Relaxed structures from a DFT study of NH3 adsorbed on a free monolayer of MoS2, with one top S in 16 missing

They can include metastable forms and reference structures, such as a clean host or a free molecule. Learned potentials proposed many of the starting structures, and made any amorphous part.

A slab (H3Mo16NS31), relaxed in r2SCAN+rVV10 with the first atom held:
51
Lattice="12.6927 0 0 -6.3464 10.9922 0 0 0 20" pbc="T T F"
S 1.587 0.916 5.052
S 4.743 0.909 5.12
S 7.909 0.909 5.119
S 11.067 0.917 5.05
S -0.02 3.682 5.097
S 3.17 3.668 5.125
S 6.327 3.662 5.141
S 9.483 3.669 5.125
S -1.626 6.419 5.125
S 1.587 6.419 5.125
S -3.202 9.148 5.102
S 3.162 9.147 5.101
S 6.327 9.097 5.145
S -0.02 9.155 5.11
S 4.808 6.44 5.217
S 7.844 6.44 5.217
Mo -0.02 1.816 6.618
Mo -4.829 10.12 6.585
Mo 4.788 10.121 6.583
Mo 3.142 1.817 6.664
Mo 6.327 1.821 6.683
Mo 9.511 1.817 6.663
Mo -1.608 4.578 6.667
Mo 1.569 4.578 6.668
Mo 4.744 4.551 6.711
Mo 7.909 4.551 6.711
Mo -3.204 7.327 6.696
Mo -0.02 7.328 6.671
Mo 3.165 7.328 6.696
Mo -1.609 10.07 6.664
Mo 1.569 10.071 6.663
Mo 6.327 7.381 6.864
S 1.505 0.877 8.203
S 4.728 0.899 8.224
S 7.925 0.899 8.224
S 11.148 0.877 8.202
S -0.02 3.64 8.198
S 3.127 3.63 8.235
S 9.526 3.63 8.234
S -1.598 6.408 8.23
S 1.558 6.408 8.231
S -3.257 9.191 8.193
S -0.02 9.157 8.226
S 3.216 9.192 8.192
S 6.327 3.628 8.263
S 4.682 6.35 8.281
S 7.97 6.351 8.282
N 6.32 8.523 8.954
H 5.499 9.115 9.074
H 7.129 9.129 9.084
H 6.319 7.829 9.701

A slab (H3Mo16NS31), relaxed in r2SCAN+rVV10 with the first atom held:
51
Lattice="12.6927 0 0 -6.3464 10.9922 0 0 0 20" pbc="T T F"
S 1.587 0.916 5.052
S 6.331 9.178 4.995
S 4.749 0.936 5.102
S 7.915 0.936 5.102
S 11.075 0.914 5.053
S -0.015 3.679 5.078
S 3.168 3.676 5.091
S 6.332 3.677 5.102
S 9.496 3.676 5.091
S -1.602 6.43 5.077
S 1.574 6.431 5.078
S 4.768 6.425 5.052
S 7.896 6.424 5.051
S -3.194 9.2 5.052
S -0.014 9.189 5.091
S 3.167 9.202 5.054
Mo -0.016 1.817 6.609
Mo 3.153 1.839 6.644
Mo 9.511 1.839 6.645
Mo -1.605 4.595 6.634
Mo 1.577 4.595 6.634
Mo 4.752 4.607 6.644
Mo 7.912 4.608 6.645
Mo -3.214 7.361 6.607
Mo -0.014 7.351 6.634
Mo 3.186 7.364 6.609
Mo 6.334 7.405 6.564
Mo -4.824 10.062 6.565
Mo -1.613 10.095 6.645
Mo 1.584 10.095 6.646
Mo 4.797 10.064 6.571
Mo 6.332 1.85 6.661
S 1.525 0.858 8.16
S 4.734 0.927 8.209
S 7.93 0.927 8.21
S 11.136 0.859 8.162
S -0.015 3.658 8.174
S 3.155 3.684 8.198
S 6.332 3.695 8.209
S 9.509 3.684 8.198
S -1.62 6.441 8.173
S 1.592 6.442 8.174
S 4.787 6.508 8.16
S 7.879 6.508 8.162
S -3.275 9.173 8.162
S -0.014 9.173 8.198
S 3.246 9.176 8.163
H 6.214 8.264 10.338
N 6.213 9.276 10.266
H -5.512 9.569 10.342
H 5.739 9.624 11.092

A slab (H3Mo16NS31), relaxed in r2SCAN+rVV10 with the first atom held:
51
Lattice="12.6927 0 0 -6.3464 10.9922 0 0 0 20" pbc="T T F"
S 1.587 0.916 5.052
S 11.111 0.988 4.936
S 9.514 3.739 4.944
S 1.561 6.476 4.931
S 4.758 6.468 4.885
S 7.929 6.499 4.936
S 3.153 9.25 4.886
S 4.752 0.99 4.976
S 7.927 0.996 4.954
S -0.006 3.717 4.96
S 3.167 3.72 4.959
S 6.344 3.737 4.954
S -1.613 6.499 4.96
S -0.023 9.245 4.959
S 6.391 9.265 4.98
S -3.242 9.279 5.052
Mo 6.273 7.421 6.419
Mo 4.736 10.085 6.42
Mo -0.004 1.896 6.531
Mo 3.191 1.916 6.546
Mo 6.346 1.911 6.518
Mo 9.516 1.906 6.498
Mo -1.597 4.653 6.505
Mo 1.58 4.653 6.502
Mo 4.757 4.671 6.498
Mo 7.927 4.658 6.497
Mo -3.189 7.412 6.53
Mo -0.009 7.404 6.502
Mo 3.177 7.409 6.453
Mo 1.595 10.147 6.498
Mo -1.573 10.168 6.546
Mo -4.816 10.123 6.698
S 11.101 0.918 8.027
S 1.597 6.497 8.033
S 7.864 6.524 8.026
S 4.752 6.558 8.037
S 3.227 9.199 8.037
S 4.781 1.007 8.098
S 7.943 0.987 8.059
S 1.601 1.071 8.116
S -0.011 3.747 8.065
S 9.512 3.739 8.06
S 3.18 3.777 8.069
S 6.345 3.756 8.058
S -1.589 6.48 8.065
S -3.101 9.214 8.116
S 0.033 9.228 8.069
N 6.89 9.551 8.791
H 6.797 8.544 8.919
H 5.957 9.941 8.916
H -5.208 9.91 9.537

A slab (H3Mo16NS31), relaxed in r2SCAN+rVV10 with the first atom held:
51
Lattice="12.6927 0 0 -6.3464 10.9922 0 0 0 20" pbc="T T F"
S 1.587 0.916 5.052
S 4.767 6.426 5.05
S 6.332 9.181 4.996
S 4.748 0.937 5.1
S 7.914 0.938 5.101
S 11.076 0.917 5.051
S -0.015 3.679 5.077
S 3.168 3.679 5.09
S 6.331 3.679 5.101
S 9.495 3.678 5.09
S -1.604 6.433 5.076
S 1.572 6.432 5.076
S 7.896 6.426 5.051
S -3.197 9.204 5.053
S -0.016 9.191 5.09
S 3.164 9.202 5.051
Mo -0.014 1.818 6.609
Mo 3.152 1.841 6.643
Mo 9.511 1.84 6.643
Mo -1.606 4.596 6.633
Mo 1.576 4.596 6.633
Mo 4.752 4.61 6.644
Mo 7.912 4.609 6.644
Mo -3.215 7.365 6.607
Mo -0.015 7.353 6.633
Mo 3.184 7.362 6.605
Mo 6.33 7.406 6.563
Mo -4.825 10.067 6.571
Mo -1.614 10.097 6.645
Mo 1.582 10.097 6.644
Mo 4.794 10.065 6.565
Mo 6.331 1.851 6.66
S 1.528 0.862 8.162
S 4.733 0.93 8.208
S 7.93 0.929 8.208
S 11.137 0.859 8.16
S -0.015 3.659 8.173
S 3.154 3.686 8.197
S 6.331 3.696 8.208
S 9.509 3.685 8.197
S -1.621 6.443 8.172
S 1.591 6.442 8.171
S 4.785 6.51 8.161
S 7.878 6.509 8.16
S -3.274 9.177 8.162
S -0.016 9.175 8.197
S 3.243 9.175 8.16
H 6.969 8.527 10.22
H 5.424 9.026 10.198
N 6.382 9.353 10.268
H 6.49 9.732 11.203
